Relaxed point defects in Mg2CuGaS4 (Pmn21)

Each is one defect in a periodic cell, named by the atoms that it adds and removes. Nearby atoms may have rearranged, and its site needn't be the most stable one. Unless it was free, the lattice is the bulk crystal's, which may come from another functional.

One S vacancy (Cu8Ga8Mg16S31, charge +2), relaxed in r2SCAN:
63
Lattice="7.7609 6.7055 -6.3443 7.7609 -6.7055 -6.3443 -7.7609 6.7055 -6.3443" pbc="T T T"
S 7.737 5.717 -16.725
Mg 5.807 4.438 -15.877
Mg 9.68 4.515 -15.803
Cu 3.926 7.826 -15.833
Mg 2.043 2.197 -13.743
S 11.622 0.934 -13.564
S 7.792 1.036 -13.634
S 4.013 0.939 -13.532
S 3.896 7.691 -13.539
S 5.814 4.517 -13.435
S 9.709 4.519 -13.375
S 1.947 4.566 -13.445
S 1.965 11.234 -13.378
Mg 5.885 2.192 -12.677
Mg 9.716 2.172 -12.683
Ga 3.891 5.555 -12.745
Cu 7.752 5.595 -12.672
Mg 1.956 8.886 -12.687
S 3.94 5.61 -10.463
S 3.835 -1.053 -10.396
S 7.721 -0.951 -10.396
S 11.682 -1.022 -10.373
S -0.009 5.745 -10.399
S 7.768 5.705 -10.379
S -1.956 2.257 -10.283
S -1.988 8.859 -10.291
S 5.929 2.215 -10.238
S 9.73 2.175 -10.231
S 1.89 8.889 -10.235
Mg 9.667 -2.059 -9.563
Ga -0.075 7.884 -9.577
Mg 5.816 -2.155 -9.493
Ga 7.827 1.142 -9.512
Mg 5.852 4.529 -9.476
Mg 9.699 4.513 -9.49
Cu 3.82 7.732 -9.532
Cu -3.887 7.75 -9.497
Mg -1.919 4.591 -9.445
Cu 4.432 0.821 -9.349
Ga -0.576 0.858 -9.311
Mg 1.985 5.444 -9.149
S 7.753 -5.702 -7.226
S 3.856 0.965 -7.193
S -0.036 1.052 -7.18
S 7.785 1.05 -7.242
S 5.797 -2.177 -7.047
S -1.947 4.499 -7.016
S 1.982 4.493 -6.962
S 5.808 4.514 -7.04
Mg 5.805 -4.529 -6.421
Cu 7.743 -1.088 -6.365
Mg 5.819 2.16 -6.397
Cu -0.004 5.626 -6.352
Ga 3.873 -1.161 -6.328
Mg -1.995 2.191 -6.255
Mg 1.965 2.156 -6.285
Ga -3.872 5.546 -6.333
Ga 3.921 5.556 -6.287
Cu 7.765 5.566 -6.349
S 3.876 -1.07 -4.054
S -1.982 2.189 -3.829
S 1.871 2.194 -3.769
Ga -0.113 1.076 -3.163

One S vacancy (Cu8Ga8Mg16S31, charge -2), loosely relaxed in r2SCAN:
63
Lattice="7.7609 6.7055 -6.3443 7.7609 -6.7055 -6.3443 -7.7609 6.7055 -6.3443" pbc="T T T"
S 7.752 5.868 -16.63
Mg 5.885 4.602 -15.854
Mg 9.634 4.613 -15.86
S 7.768 1.041 -13.569
S 3.957 0.934 -13.548
S 3.979 7.704 -13.536
S 1.983 4.538 -13.429
S 5.891 4.624 -13.37
S 9.662 4.616 -13.375
S 1.984 11.243 -13.382
Mg 1.999 2.16 -12.716
Mg 5.832 2.241 -12.697
Mg 9.71 2.235 -12.695
Cu 0.008 5.62 -12.678
Ga 3.908 5.582 -12.704
Mg 2.023 8.893 -12.685
Cu 7.809 6.249 -12.617
Cu 0.001 12.345 -12.577
S 3.902 -1.076 -10.407
S 11.622 -1.082 -10.406
S 7.763 -0.978 -10.387
S -2.169 2.245 -10.427
S 0.004 5.708 -10.354
S 3.868 5.661 -10.411
S 2.065 2.209 -10.343
S 7.767 5.676 -10.287
S 5.85 2.18 -10.233
S 9.656 2.182 -10.234
S -1.898 8.921 -10.213
S 1.911 8.926 -10.22
Mg 5.842 -2.22 -9.56
Mg 9.682 -2.208 -9.535
Cu 3.898 1.09 -9.512
Ga 7.755 1.139 -9.516
Cu 11.6 1.078 -9.504
Mg -1.945 4.446 -9.529
Mg 1.945 4.445 -9.514
Mg 5.808 4.523 -9.489
Mg 9.728 4.524 -9.493
Cu -3.869 7.818 -9.509
Ga 0.009 7.833 -9.516
Cu 3.885 7.812 -9.534
Ga -0.083 1.446 -9.179
S 7.762 -5.643 -7.222
S 3.82 1 -7.191
S 7.773 1.084 -7.217
S 3.796 7.617 -7.231
S 5.8 -2.155 -7.11
S -1.913 4.359 -7.056
S 1.917 4.343 -7.042
S 5.787 4.533 -7.035
Mg 5.745 -4.538 -6.438
Ga 3.88 -1.121 -6.361
Mg -1.506 1.793 -6.432
Mg 1.581 1.791 -6.365
Cu 0.004 5.542 -6.387
Mg 5.769 2.186 -6.331
Ga -3.789 5.495 -6.347
Ga 3.796 5.485 -6.347
S 3.899 -1.026 -4.067
S -1.904 2.151 -3.909
S 1.924 2.164 -3.87
Ga 0.007 1.113 -3.161

One S vacancy (Cu8Ga8Mg16S31, charge +1, atomic moments summing to 0.6 μB), loosely relaxed in r2SCAN:
63
Lattice="7.7609 6.7055 -6.3443 7.7609 -6.7055 -6.3443 -7.7609 6.7055 -6.3443" pbc="T T T"
S 7.789 5.757 -16.709
Mg 9.658 4.515 -15.838
Mg 5.868 4.59 -15.849
Cu 3.863 7.833 -15.839
Mg 2.001 2.178 -13.701
S 11.638 0.945 -13.553
S 7.777 1.039 -13.61
S 3.991 0.933 -13.522
S 3.866 7.679 -13.534
S 5.803 4.522 -13.406
S 9.717 4.507 -13.391
S 1.932 4.557 -13.427
S 1.974 11.222 -13.405
Mg 5.861 2.197 -12.676
Mg 9.72 2.166 -12.689
Ga 3.879 5.556 -12.729
Cu 7.763 5.617 -12.693
Mg 1.945 8.884 -12.682
Cu 0.019 12.266 -12.644
S 3.853 -1.086 -10.403
S 7.707 -0.963 -10.383
S 11.657 -1.025 -10.368
S 3.906 5.583 -10.44
S 7.752 5.694 -10.384
S -0.06 5.756 -10.397
S -1.968 2.177 -10.22
S 5.883 2.196 -10.233
S 9.684 2.175 -10.238
S -1.979 8.947 -10.238
S 1.878 8.868 -10.23
Ga -0.095 7.89 -9.553
Mg 5.811 -2.211 -9.505
Mg 9.662 -2.069 -9.547
Ga 7.786 1.14 -9.507
Ga 0.08 1.24 -9.544
Mg -1.952 4.497 -9.502
Mg 5.84 4.515 -9.471
Mg 9.695 4.516 -9.51
Cu 3.808 7.711 -9.521
Cu -3.862 7.774 -9.494
Cu 4.371 0.803 -9.341
Mg 1.925 5.284 -9.195
S 7.706 -5.712 -7.234
S 0.012 1.048 -7.203
S 3.864 0.971 -7.171
S 7.756 1.061 -7.232
S 5.789 -2.193 -7.058
S -1.944 4.497 -7.05
S 1.986 4.488 -6.952
S 5.81 4.52 -7.038
Cu 7.724 -1.085 -6.365
Mg -1.948 2.151 -6.355
Mg 5.799 -4.525 -6.308
Ga 3.871 -1.163 -6.335
Mg 1.929 2.132 -6.261
Mg 5.806 2.182 -6.344
Ga -3.866 5.524 -6.344
Cu -0.009 5.615 -6.348
Ga 3.92 5.564 -6.282
S 3.872 -1.049 -4.057
S -2 2.155 -3.896
S 1.86 2.193 -3.74
Ga -0.139 1.071 -3.171

One S vacancy (Cu8Ga8Mg16S31, charge -1, atomic moments summing to 0.5 μB), loosely relaxed in r2SCAN:
63
Lattice="7.7609 6.7055 -6.3443 7.7609 -6.7055 -6.3443 -7.7609 6.7055 -6.3443" pbc="T T T"
S 7.763 5.579 -16.821
Mg 5.834 4.505 -15.887
Mg 9.693 4.506 -15.888
Cu 3.889 7.821 -15.85
S 7.764 1.068 -13.575
S 3.907 0.996 -13.506
S 11.62 0.997 -13.507
S 3.955 7.724 -13.513
S 2.001 11.243 -13.461
S 1.98 4.495 -13.374
S 5.873 4.663 -13.418
S 9.655 4.666 -13.419
Cu 7.763 6.418 -13.124
Mg 5.836 2.27 -12.708
Mg 9.692 2.272 -12.709
Cu 0.003 5.611 -12.676
Ga 3.886 5.598 -12.698
Mg 1.989 8.91 -12.697
Mg 1.941 2.131 -12.564
S 7.764 5.814 -10.535
S 3.897 -1.056 -10.406
S 11.631 -1.057 -10.406
S 7.764 -0.981 -10.351
S 3.852 5.629 -10.404
S 0.004 5.693 -10.351
S 5.851 2.204 -10.241
S 9.675 2.204 -10.242
S -1.929 8.853 -10.232
S 1.936 8.853 -10.232
S -1.854 2.099 -10.127
S 1.856 2.098 -10.124
Mg 5.867 4.58 -9.577
Mg 9.661 4.58 -9.577
Mg 5.83 -2.195 -9.498
Mg 9.698 -2.194 -9.496
Cu 3.875 1.115 -9.505
Ga 7.763 1.145 -9.522
Mg -1.918 4.439 -9.492
Mg 1.924 4.438 -9.489
Cu -3.893 7.773 -9.477
Ga 0.004 7.818 -9.525
Cu 3.9 7.771 -9.478
Ga -0.002 0.82 -9.095
S 7.764 -5.645 -7.238
S 3.814 1.018 -7.168
S 7.765 1.07 -7.226
S 5.766 4.539 -7.116
S 5.788 -2.21 -7.032
S -1.917 4.448 -7.034
S 1.922 4.447 -7.031
Ga 3.882 -1.107 -6.354
Mg -1.658 2.013 -6.35
Mg 5.78 2.206 -6.352
Ga -3.821 5.547 -6.353
Ga 3.827 5.548 -6.353
Cu 7.764 5.579 -6.426
Mg 1.667 2.012 -6.348
Cu 0.002 5.609 -6.336
Mg 5.824 -4.574 -6.222
S 3.914 -1.075 -4.06
S -1.932 2.18 -3.874
S 1.939 2.181 -3.873
Ga 0.003 1.163 -3.177

One Mg vacancy (Cu8Ga8Mg15S32, charge -2), relaxed in r2SCAN:
63
Lattice="7.7609 6.7055 -6.3443 7.7609 -6.7055 -6.3443 -7.7609 6.7055 -6.3443" pbc="T T T"
S 7.747 5.714 -16.715
Mg 9.697 4.544 -15.889
Cu 3.893 7.787 -15.855
Mg 5.826 4.532 -15.84
S 7.735 1.086 -13.561
S 3.776 1.005 -13.529
S 11.665 1.009 -13.515
S 3.894 7.706 -13.536
S 1.969 4.49 -13.363
S 5.788 4.526 -13.396
S 9.731 4.531 -13.423
S 1.965 11.209 -13.389
Mg 5.684 2.156 -12.713
Mg 9.71 2.194 -12.69
Cu 0.074 5.617 -12.705
Ga 3.811 5.551 -12.719
Cu 7.753 5.606 -12.681
Mg 1.961 8.881 -12.681
S 3.907 -1.076 -10.418
S 11.62 -1.073 -10.406
S 7.793 -1 -10.361
S -0.002 5.731 -10.365
S 3.882 5.666 -10.409
S 7.763 5.705 -10.367
S -1.91 2.166 -10.24
S 1.918 2.158 -10.245
S 5.837 2.16 -10.234
S 9.68 2.181 -10.235
S -1.925 8.886 -10.229
S 1.914 8.882 -10.218
Mg 1.94 4.453 -9.588
Mg 5.845 -2.193 -9.514
Cu 3.819 1.089 -9.518
Ga 7.757 1.126 -9.527
Ga 0.066 1.161 -9.537
Mg -1.921 4.502 -9.515
Mg 5.819 4.516 -9.531
Mg 9.689 4.529 -9.485
Cu -3.895 7.775 -9.453
Ga -0.012 7.836 -9.504
Cu 3.893 7.801 -9.494
Mg 9.704 -2.241 -9.415
S 7.88 -5.605 -7.234
S -0.014 1.042 -7.233
S 3.889 0.977 -7.189
S 7.756 1.079 -7.238
S 5.817 -2.174 -7.057
S -1.955 4.523 -7.064
S 5.791 4.532 -7.066
S 1.961 4.552 -7.099
Mg 5.939 -4.555 -6.367
Mg 1.935 2.195 -6.389
Ga 3.871 5.58 -6.351
Ga -3.882 5.655 -6.389
Cu 7.759 5.693 -6.371
Ga 3.897 -1.142 -6.345
Mg -1.938 2.188 -6.329
Mg 5.806 2.194 -6.336
Cu 0.001 5.625 -6.341
S 3.885 -1.073 -4.062
S -1.905 2.173 -3.884
S 1.917 2.168 -3.948
Ga 0.024 1.118 -3.099

One Mg vacancy (Cu8Ga8Mg15S32, charge -1, atomic moments summing to 0.8 μB), relaxed in r2SCAN:
63
Lattice="7.7609 6.7055 -6.3443 7.7609 -6.7055 -6.3443 -7.7609 6.7055 -6.3443" pbc="T T T"
S 7.749 5.715 -16.72
Mg 9.691 4.539 -15.882
Cu 3.896 7.785 -15.856
Mg 5.828 4.538 -15.836
S 3.786 0.998 -13.552
S 7.729 1.08 -13.555
S 11.677 1.013 -13.521
S 3.897 7.702 -13.537
S 1.957 4.501 -13.36
S 5.785 4.526 -13.391
S 9.726 4.533 -13.419
S 1.957 11.206 -13.39
Mg 5.691 2.167 -12.702
Mg 9.713 2.19 -12.693
Cu 0.071 5.622 -12.709
Ga 3.817 5.557 -12.711
Cu 7.75 5.608 -12.684
Mg 1.969 8.874 -12.674
S 3.897 -1.073 -10.42
S 11.625 -1.072 -10.406
S 7.791 -1.008 -10.364
S -0.005 5.727 -10.362
S 3.879 5.667 -10.407
S 7.766 5.702 -10.369
S 1.922 2.152 -10.254
S -1.908 2.167 -10.235
S 5.842 2.161 -10.229
S 9.684 2.173 -10.238
S -1.928 8.885 -10.222
S 1.912 8.879 -10.214
Mg 1.943 4.451 -9.583
Mg 5.842 -2.193 -9.514
Cu 3.821 1.095 -9.524
Ga 7.766 1.116 -9.533
Ga 0.064 1.158 -9.534
Mg -1.925 4.5 -9.509
Mg 5.82 4.52 -9.535
Mg 9.687 4.515 -9.493
Cu -3.908 7.786 -9.46
Ga -0.009 7.831 -9.495
Cu 3.893 7.805 -9.498
Mg 9.708 -2.232 -9.422
S 7.889 -5.612 -7.23
S -0.014 1.044 -7.235
S 3.885 0.986 -7.192
S 7.763 1.072 -7.239
S 5.811 -2.173 -7.056
S -1.961 4.53 -7.057
S 5.799 4.539 -7.066
S 1.967 4.555 -7.099
Mg 5.938 -4.547 -6.353
Mg 1.928 2.2 -6.396
Ga -3.893 5.64 -6.382
Cu 7.754 5.701 -6.39
Ga 3.886 -1.137 -6.347
Mg -1.939 2.186 -6.324
Mg 5.809 2.195 -6.335
Cu 0.004 5.618 -6.347
Ga 3.873 5.591 -6.348
S 3.88 -1.069 -4.06
S 1.918 2.168 -3.95
S -1.898 2.17 -3.874
Ga 0.026 1.107 -3.106

One Ga vacancy (Cu8Ga7Mg16S32, charge -3), relaxed in r2SCAN:
63
Lattice="7.7609 6.7055 -6.3443 7.7609 -6.7055 -6.3443 -7.7609 6.7055 -6.3443" pbc="T T T"
S 7.764 5.718 -16.764
Mg 5.935 4.624 -15.878
Mg 9.592 4.623 -15.878
S 7.764 1.079 -13.568
S 3.861 0.978 -13.544
S 11.668 0.979 -13.544
S 3.855 7.687 -13.53
S 1.953 4.514 -13.413
S 5.786 4.518 -13.389
S 9.744 4.518 -13.389
S 1.998 11.21 -13.441
Mg 5.781 2.186 -12.691
Mg 9.747 2.185 -12.691
Cu 0.002 5.619 -12.665
Ga 3.871 5.572 -12.69
Cu 7.771 5.703 -12.653
Mg 1.931 2.159 -12.554
Mg 1.962 8.9 -12.647
Cu 0.003 12.247 -12.65
S 3.895 -1.079 -10.402
S 11.632 -1.077 -10.402
S 3.88 5.694 -10.406
S 7.764 -0.999 -10.349
S 0.003 5.729 -10.347
S 7.765 5.684 -10.327
S -2.051 2.229 -10.232
S 2.057 2.23 -10.232
S 5.866 2.156 -10.238
S 9.663 2.155 -10.239
S -1.922 8.908 -10.197
S 1.929 8.908 -10.197
Mg 5.821 -2.215 -9.514
Mg 9.706 -2.214 -9.515
Cu 3.882 1.107 -9.518
Ga 7.764 1.133 -9.517
Cu 11.646 1.11 -9.519
Mg -1.949 4.443 -9.545
Mg 1.956 4.444 -9.545
Mg 5.8 4.504 -9.54
Mg 9.728 4.503 -9.539
Ga 0.003 7.848 -9.52
Cu 3.898 7.827 -9.508
S 0.004 1.031 -7.258
S 7.765 -5.663 -7.248
S 3.913 0.982 -7.185
S 7.764 1.075 -7.22
S 5.813 -2.192 -7.068
S -1.954 4.537 -7.057
S 1.961 4.538 -7.057
S 5.769 4.504 -7.098
Mg -1.852 2.121 -6.426
Mg 1.859 2.122 -6.425
Ga 3.897 -1.132 -6.345
Mg 5.806 2.195 -6.303
Ga -3.866 5.564 -6.339
Cu 0.003 5.621 -6.334
Ga 3.873 5.565 -6.34
Mg 5.837 -4.548 -6.209
S 3.887 -1.014 -4.061
S -1.909 2.174 -3.921
S 1.914 2.175 -3.921
Ga 0.002 1.124 -3.174
Cu 3.868 1.121 -3.164

One Ga vacancy (Cu8Ga7Mg16S32, charge -2, atomic moments summing to 0.8 μB), relaxed in r2SCAN:
63
Lattice="7.7609 6.7055 -6.3443 7.7609 -6.7055 -6.3443 -7.7609 6.7055 -6.3443" pbc="T T T"
S 7.763 5.709 -16.783
Mg 5.927 4.61 -15.869
Mg 9.6 4.611 -15.87
S 7.764 1.07 -13.558
S 3.862 0.975 -13.544
S 11.666 0.975 -13.545
S 3.853 7.68 -13.532
S 1.954 4.515 -13.416
S 5.79 4.523 -13.386
S 9.74 4.522 -13.386
S 1.999 11.213 -13.428
Mg 5.784 2.184 -12.7
Mg 9.745 2.184 -12.7
Cu 0.003 5.615 -12.668
Ga 3.868 5.565 -12.685
Cu 0.004 12.261 -12.668
Mg 1.938 2.167 -12.579
Cu 7.769 5.723 -12.637
Mg 1.961 8.895 -12.639
S 3.896 -1.076 -10.392
S 11.632 -1.076 -10.393
S 7.764 -0.998 -10.352
S 0.004 5.733 -10.351
S 3.877 5.689 -10.402
S 7.764 5.686 -10.324
S -2.056 2.228 -10.237
S 2.061 2.229 -10.234
S 5.862 2.158 -10.236
S 9.665 2.159 -10.237
S -1.92 8.906 -10.193
S 1.925 8.907 -10.193
Mg 5.829 -2.225 -9.518
Mg 9.699 -2.224 -9.518
Cu 3.881 1.126 -9.531
Ga 7.764 1.119 -9.502
Cu 11.645 1.127 -9.531
Mg -1.939 4.463 -9.536
Mg 1.947 4.465 -9.535
Mg 5.797 4.512 -9.529
Mg 9.732 4.513 -9.529
Ga 0.003 7.846 -9.508
Cu 3.897 7.825 -9.512
S 7.764 -5.653 -7.25
S 0.004 1.015 -7.28
S 3.915 0.974 -7.187
S 7.764 1.072 -7.212
S 5.813 -2.19 -7.072
S -1.957 4.532 -7.056
S 1.963 4.532 -7.055
S 5.768 4.508 -7.083
Mg -1.86 2.12 -6.432
Mg 1.867 2.121 -6.431
Ga 3.9 -1.141 -6.339
Mg 5.807 2.19 -6.294
Ga -3.859 5.568 -6.332
Cu 0.002 5.613 -6.335
Ga 3.865 5.569 -6.333
Mg 5.829 -4.538 -6.237
S 3.891 -1.017 -4.057
S -1.907 2.165 -3.932
S 1.914 2.165 -3.932
Ga 0.003 1.131 -3.18
Cu 3.869 1.12 -3.167

One interstitial S atom (Cu8Ga8Mg16S33, charge -2), loosely relaxed in r2SCAN:
65
Lattice="7.7609 6.7055 -6.3443 7.7609 -6.7055 -6.3443 -7.7609 6.7055 -6.3443" pbc="T T T"
S 7.622 5.644 -16.746
Mg 5.777 4.369 -15.891
Mg 9.648 4.669 -15.862
Cu 3.882 7.625 -15.776
S 7.681 1.092 -13.566
S 11.642 1.042 -13.491
S 1.918 4.507 -13.483
S 5.844 4.508 -13.482
S 3.882 7.591 -13.503
S 9.718 4.554 -13.411
S 1.95 11.187 -13.4
Mg 9.664 2.193 -12.688
Cu 0.03 5.553 -12.627
Cu 7.734 5.553 -12.627
Mg 2.035 8.853 -12.607
Mg 2.082 2.205 -12.507
Mg 5.681 2.207 -12.507
Ga 3.881 5.395 -12.517
S 3.881 3.219 -11.111
S 11.642 -1.145 -10.467
S 3.882 -0.982 -10.451
S 7.902 -1.059 -10.401
S -1.923 8.781 -10.365
S 0.078 5.674 -10.319
S 7.685 5.675 -10.32
S 3.882 6.14 -10.314
S -2.096 2.155 -10.241
S 9.86 2.155 -10.241
S 1.84 9.031 -10.173
S 1.482 2.039 -10.088
S 6.282 2.04 -10.088
Cu 3.878 1.221 -9.655
Mg 2.155 4.433 -9.7
Mg 5.608 4.434 -9.701
Mg 9.746 -2.336 -9.547
Mg 5.876 -2.036 -9.517
Mg -1.887 4.482 -9.515
Mg 9.649 4.482 -9.516
Ga -0.011 7.813 -9.511
Ga -0.323 1.005 -9.431
Ga 8.086 1.007 -9.43
Cu 3.881 8.19 -9.432
S 3.881 0.988 -7.28
S -3.879 7.613 -7.322
S 7.843 -5.615 -7.222
S 1.98 4.536 -7.184
S 5.782 4.536 -7.185
S 5.807 -2.151 -7.066
S -0.127 0.991 -7.15
S 7.89 0.992 -7.149
S -1.949 4.481 -7.055
Mg 1.893 2.177 -6.508
Mg 5.87 2.177 -6.509
Ga 3.882 -1.116 -6.361
Ga -3.88 5.561 -6.406
Cu 0.037 5.63 -6.384
Ga 3.882 5.565 -6.419
Cu 7.725 5.629 -6.385
Mg 5.861 -4.513 -6.344
Mg -2.032 2.146 -6.263
S 3.882 -1.135 -4.082
S 1.925 2.076 -4.021
S -1.839 2.326 -3.829
Cu 3.881 1.026 -3.258
Ga 0.013 1.108 -3.167

One interstitial S atom (Cu8Ga8Mg16S33, charge -1, atomic moments summing to 0.8 μB), loosely relaxed in r2SCAN:
65
Lattice="7.7609 6.7055 -6.3443 7.7609 -6.7055 -6.3443 -7.7609 6.7055 -6.3443" pbc="T T T"
S 7.632 5.606 -16.743
Mg 5.767 4.365 -15.881
Mg 9.654 4.622 -15.858
Cu 3.881 7.679 -15.86
S 7.676 1.097 -13.558
S 3.882 7.714 -13.577
S 11.642 1.012 -13.517
S 1.963 4.539 -13.458
S 5.799 4.54 -13.457
S 9.712 4.538 -13.41
S 1.952 11.217 -13.397
Mg 9.671 2.176 -12.697
Ga 3.881 5.596 -12.652
Cu 0.031 5.545 -12.622
Cu 7.732 5.546 -12.621
Mg 1.998 8.891 -12.625
Mg 2.075 2.232 -12.519
Mg 5.687 2.233 -12.519
S 3.881 3.235 -10.994
S 11.642 -1.135 -10.463
S 7.892 -1.098 -10.399
S 3.882 -1.001 -10.431
S 3.882 6.112 -10.403
S 0.066 5.667 -10.319
S 7.698 5.666 -10.318
S -1.931 8.776 -10.342
S -2.029 2.147 -10.247
S 9.792 2.147 -10.248
S 1.841 8.988 -10.186
S 1.543 1.988 -10.084
S 6.22 1.989 -10.086
Cu 3.881 1.333 -9.7
Mg 2.119 4.449 -9.678
Mg 5.644 4.448 -9.679
Mg 9.757 -2.341 -9.537
Mg 5.871 -2.083 -9.513
Mg -1.898 4.48 -9.511
Mg 9.661 4.48 -9.511
Ga -0.023 7.8 -9.499
Cu 3.881 8.153 -9.459
Ga -0.286 0.947 -9.421
Ga 8.05 0.948 -9.42
S 3.881 0.97 -7.275
S -3.88 7.646 -7.283
S 7.847 -5.609 -7.214
S 1.977 4.528 -7.179
S 5.786 4.527 -7.18
S 5.812 -2.168 -7.065
S -0.108 0.982 -7.147
S 7.87 0.983 -7.147
S -1.95 4.512 -7.052
Mg 1.903 2.171 -6.474
Mg 5.859 2.171 -6.474
Mg 5.853 -4.53 -6.352
Ga 3.882 -1.145 -6.363
Ga 3.882 5.547 -6.412
Ga -3.88 5.575 -6.388
Cu 0.038 5.636 -6.382
Cu 7.723 5.635 -6.382
Mg -1.996 2.185 -6.28
S 3.882 -1.135 -4.082
S 1.933 2.07 -3.998
S -1.84 2.283 -3.842
Cu 3.881 1.018 -3.233
Ga 0.024 1.095 -3.154

One interstitial Mg atom (Cu8Ga8Mg17S32, charge +1, atomic moments summing to 0.7 μB), relaxed in r2SCAN:
65
Lattice="7.7609 6.7055 -6.3443 7.7609 -6.7055 -6.3443 -7.7609 6.7055 -6.3443" pbc="T T T"
S 7.797 5.713 -16.738
Mg 5.887 4.48 -15.92
Mg 9.711 4.506 -15.873
Cu 3.831 7.807 -15.755
S 7.821 0.975 -13.575
S 11.612 0.967 -13.521
S 3.91 1.102 -13.514
S 6.27 4.353 -13.519
S 1.936 11.515 -13.517
S 1.783 4.543 -13.375
S 9.772 4.507 -13.423
S 3.751 7.725 -13.428
Ga 4.205 5.278 -12.957
Mg 1.921 9.262 -12.909
Mg 1.898 2.204 -12.666
Cu 7.923 5.692 -12.66
Mg 5.915 2.129 -12.633
Mg 9.709 2.186 -12.647
Mg 2.04 6.612 -11.795
S 3.875 -1.057 -10.437
S 7.747 -0.97 -10.358
S 3.835 5.575 -10.42
S 0.075 5.705 -10.354
S 7.715 5.753 -10.377
S 1.895 8.803 -10.372
S 11.65 -1.056 -10.327
S -1.946 8.839 -10.256
S -1.954 2.148 -10.193
S 1.9 2.144 -10.216
S 5.842 2.185 -10.175
S 9.668 2.212 -10.187
Mg 9.69 4.605 -9.61
Mg 5.815 -2.189 -9.537
Mg 9.661 -2.178 -9.484
Ga -0.016 1.107 -9.503
Cu 3.869 1.07 -9.515
Ga 7.762 1.132 -9.504
Mg -1.937 4.49 -9.523
Mg 5.825 4.54 -9.462
Cu 3.893 7.723 -9.482
Cu -3.908 7.803 -9.476
Ga -0.056 7.857 -9.479
Mg 1.974 4.405 -9.357
S 7.711 -5.604 -7.224
S 3.865 0.991 -7.207
S -0.042 1.087 -7.222
S 7.812 1.083 -7.177
S 5.732 -2.213 -7.085
S -1.982 4.549 -7.076
S 5.783 4.532 -7.018
S 1.961 4.483 -6.949
Ga 3.88 -1.113 -6.358
Cu 7.548 -1.121 -6.361
Mg 5.787 2.178 -6.351
Ga -3.853 5.679 -6.373
Mg 5.766 -4.538 -6.301
Mg 1.931 2.132 -6.278
Mg -2.013 2.2 -6.334
Cu -0.015 5.558 -6.32
Ga 3.867 5.573 -6.274
Cu 7.688 5.687 -6.338
S 3.923 -1.025 -4.078
S -1.961 2.173 -3.884
S 1.897 2.178 -3.838
Ga -0.037 1.151 -3.153

One interstitial Ga atom (Cu8Ga9Mg16S32, charge +3), loosely relaxed in r2SCAN:
65
Lattice="7.7609 6.7055 -6.3443 7.7609 -6.7055 -6.3443 -7.7609 6.7055 -6.3443" pbc="T T T"
S 7.762 5.711 -16.722
Mg 5.839 4.502 -15.828
Mg 9.685 4.503 -15.829
S 7.762 0.985 -13.615
S 3.878 7.665 -13.531
S 2.002 4.479 -13.433
S 5.815 4.496 -13.387
S 9.71 4.496 -13.388
S 1.934 11.251 -13.387
Mg 2.159 2.06 -12.964
Mg 5.872 2.156 -12.659
Mg 9.651 2.157 -12.659
Ga 3.933 5.559 -12.667
Cu 7.762 5.608 -12.682
Mg 1.942 8.896 -12.706
Cu 0.001 12.39 -12.678
Ga 0 3.498 -11.505
S -1.733 2.367 -10.454
S 1.733 2.368 -10.454
S 3.845 -1.056 -10.39
S 11.679 -1.057 -10.391
S 7.763 -0.978 -10.379
S 3.905 5.644 -10.408
S 7.762 5.761 -10.374
S 0.001 5.661 -10.317
S -1.92 8.878 -10.258
S 1.921 8.879 -10.257
S 5.894 2.217 -10.214
S 9.632 2.217 -10.214
Mg 5.832 -2.183 -9.586
Mg 9.693 -2.184 -9.584
Ga 0 1.055 -9.496
Ga 7.763 1.112 -9.507
Mg 5.861 4.562 -9.485
Mg 9.663 4.563 -9.486
Cu -3.843 7.777 -9.54
Cu 3.844 7.777 -9.54
Ga 0.001 7.949 -9.516
Cu 4.332 0.864 -9.371
Cu 11.196 0.864 -9.372
Mg -2.028 4.637 -9.34
Mg 2.031 4.636 -9.34
S 0 1.038 -7.255
S 7.761 -5.573 -7.188
S 3.886 0.959 -7.187
S 7.763 0.964 -7.208
S -3.707 7.569 -7.249
S 3.707 7.569 -7.249
S 5.761 -2.226 -7.09
S -1.949 4.437 -6.962
S 1.951 4.436 -6.962
S 5.829 4.545 -7.043
Mg 5.603 -4.645 -6.622
Cu 7.763 -1.193 -6.413
Mg 5.822 2.189 -6.362
Ga 3.831 -1.146 -6.322
Mg -1.948 2.105 -6.277
Mg 1.95 2.104 -6.278
Ga -3.875 5.501 -6.32
Ga 3.877 5.501 -6.32
Cu 0.002 5.582 -6.336
S 3.859 -1.06 -4.063
S -1.942 2.159 -3.83
S 1.944 2.158 -3.831
Ga 0.001 1.149 -3.171
